Relaxed structures: In0.5625Ga0.4375As0.3125Sb0.6875/InAs on InAs(001)

Each layer is strained to the substrate's lattice, and an alloy is one quasirandom cell.

Bulk In0.5625Ga0.4375As0.3125Sb0.6875, strained in its (001) plane (5 As, 7 Ga, 9 In and 11 Sb atoms), relaxed in r2SCAN+rVV10:
32
Lattice="8.6069 0 0 0 8.6069 0 0 0 12.6426" pbc="T T T"
Ga 0.145 4.363 0.776
In 0.041 8.545 0.85
Ga 4.248 0.033 0.942
Ga 4.156 4.271 0.868
Sb 6.478 4.304 2.161
As 6.364 0.018 2.258
As 2.124 4.209 2.291
As 2.229 0.106 2.383
In 2.185 6.434 3.726
Ga 2.113 2.178 3.8
In 6.395 6.522 3.815
In 6.518 2.104 3.88
As 0.139 2.138 5.306
Sb 0.023 6.48 5.417
Sb 4.191 2.232 5.474
Sb 4.253 6.37 5.553
In 0.095 0.127 7.01
In 0.066 4.187 6.974
Ga 4.237 4.295 7.127
In 4.232 0.004 7.16
Sb 6.402 4.301 8.586
Sb 6.514 8.595 8.715
Sb 2.199 4.307 8.804
Sb 2.106 8.592 8.927
Ga 2.18 2.171 10.348
In 6.418 2.191 10.353
Ga 2.073 6.425 10.439
In 6.545 6.4 10.442
Sb 0.095 2.239 11.9
Sb 4.201 2.137 12
As 0.124 6.36 11.96
Sb 4.194 6.466 12.036

A superlattice of the two layers (33 As, 11 Ga, 37 In and 15 Sb atoms), relaxed in r2SCAN:
96
Lattice="8.6069 0 0 0 8.6069 0 0 0 37.2227" pbc="T T T"
Ga 0.104 4.272 0.742
Ga 4.196 4.249 0.77
In 0.009 0.019 0.851
Ga 4.271 0.056 0.858
Sb 6.462 4.275 2.15
As 6.339 0.04 2.246
As 2.14 4.181 2.192
As 2.246 0.12 2.307
In 2.186 6.424 3.629
Ga 2.129 2.177 3.746
In 6.386 6.521 3.768
In 6.492 2.1 3.887
As 0.147 2.138 5.267
Sb 0.034 6.479 5.353
Sb 4.17 2.228 5.47
Sb 4.234 6.367 5.499
In 0.076 4.194 6.937
In 0.107 0.12 6.972
Ga 4.232 4.304 7.101
In 4.228 8.595 7.139
Sb 6.403 4.304 8.556
Sb 6.52 8.593 8.689
Sb 2.201 4.313 8.787
Sb 2.105 8.589 8.914
Ga 2.18 2.175 10.335
In 6.411 2.194 10.334
Ga 2.075 6.424 10.435
In 6.54 6.398 10.426
Sb 0.093 2.253 11.887
As 0.122 6.353 11.944
Sb 4.196 2.142 12.005
Sb 4.194 6.468 12.045
Ga 0.148 4.37 13.429
Ga 4.153 4.275 13.535
In 0.043 8.544 13.459
Ga 4.241 0.037 13.604
Sb 6.486 4.309 14.822
As 6.388 0.02 14.881
As 2.196 0.1 15.035
As 2.114 4.222 14.973
In 2.166 6.45 16.431
In 6.571 2.09 16.519
Ga 2.069 2.166 16.473
In 6.417 6.543 16.462
As 0.125 2.134 18.041
Sb 4.216 2.16 18.033
Sb 8.605 6.479 18.141
Sb 4.286 6.456 18.204
In 0.022 4.196 19.723
In 0.047 0.114 19.766
In 4.273 0.058 19.857
In 4.302 4.25 19.865
As 6.486 0.052 21.305
As 2.123 4.276 21.344
As 6.5 4.258 21.315
As 2.134 0.035 21.381
In 6.483 6.461 22.807
In 2.146 2.165 22.919
In 6.466 2.151 22.9
In 2.132 6.45 22.856
As 4.311 2.157 24.42
As 8.604 2.154 24.439
As 4.319 6.453 24.351
As 8.598 6.455 24.396
In 4.309 4.321 25.927
In 8.604 4.314 25.946
In -0.001 8.598 25.941
In 4.307 8.592 25.92
As 2.157 4.309 27.466
As 6.452 4.309 27.467
As 2.157 8.601 27.461
As 6.453 8.601 27.462
In 2.151 2.148 28.997
In 6.456 2.15 28.99
In 2.151 6.458 29.002
In 6.456 6.456 28.995
As 4.309 2.143 30.523
As 8.6 2.151 30.536
As 4.308 6.461 30.52
As 8.602 6.453 30.529
In 4.305 4.305 32.035
In 8.6 4.309 32.071
In 4.319 8.601 32.063
In 8.588 8.598 32.066
As 2.169 4.31 33.572
As 6.432 4.319 33.593
As 2.152 8.594 33.562
As 6.451 8.586 33.633
In 2.164 2.14 35.071
In 6.433 2.168 35.116
In 2.183 6.46 35.108
In 6.417 6.432 35.189
As 0.016 2.223 36.586
As 0.037 6.372 36.643
As 4.276 2.131 36.655
As 4.256 6.471 36.758
